Relaxed structures from a DFT study of gaseous Mg(NH2)(NEtMe); name: amido(ethylmethylamido)magnesium

They can include metastable forms and fragments. An ion may have rearranged or come apart. Learned potentials proposed many of the starting structures.

The neutral form of Mg(NH2)(NEtMe) (3 C, 10 H, 1 Mg and 2 N atoms, singlet), relaxed in ωB97X-D3(BJ):
16
pbc="F F F"
Mg 0.836 0.582 -1.023
N 2.156 1.664 -1.839
H 2.022 2.589 -2.223
H 3.124 1.42 -1.991
C 0.246 0.583 1.73
C -0.713 -0.442 1.132
N -0.513 -0.546 -0.297
C -1.399 -1.507 -0.909
H 1.3 0.292 1.556
H 0.127 0.693 2.818
H 0.081 1.587 1.292
H -0.554 -1.42 1.639
H -1.756 -0.143 1.377
H -2.47 -1.251 -0.764
H -1.226 -1.568 -1.997
H -1.262 -2.532 -0.5

The cation of Mg(NH2)(NEtMe) (3 C, 10 H, 1 Mg and 2 N atoms, charge +1, doublet), relaxed in ωB97X-D3(BJ):
16
pbc="F F F"
Mg 0.816 0.878 -0.824
N 1.745 2.359 -1.433
H 2.28 2.428 -2.287
H 1.806 3.256 -0.97
C -0.55 0.829 1.41
C -0.824 -0.603 0.964
N -0.151 -0.861 -0.293
C -0.288 -2.179 -0.844
H 0.53 1.005 1.591
H -1.043 1.066 2.363
H -0.949 1.569 0.686
H -0.476 -1.339 1.714
H -1.907 -0.791 0.834
H -1.356 -2.453 -0.922
H 0.189 -2.25 -1.83
H 0.178 -2.913 -0.159

The anion of Mg(NH2)(NEtMe) (3 C, 10 H, 1 Mg and 2 N atoms, charge -1, doublet), relaxed in ωB97X-D3(BJ):
16
pbc="F F F"
Mg -0.276 1.011 1.597
N 0.417 2.747 1.012
H 0.784 3.014 0.107
H 0.446 3.568 1.604
C 0.649 0.41 -1.456
C 0.062 -0.853 -0.832
N -0.373 -0.654 0.522
C -0.919 -1.875 1.05
H 1.514 0.768 -0.873
H -0.097 1.221 -1.47
H 0.982 0.227 -2.493
H 0.829 -1.667 -0.899
H -0.777 -1.21 -1.483
H -1.8 -2.247 0.469
H -0.183 -2.718 1.053
H -1.256 -1.74 2.092
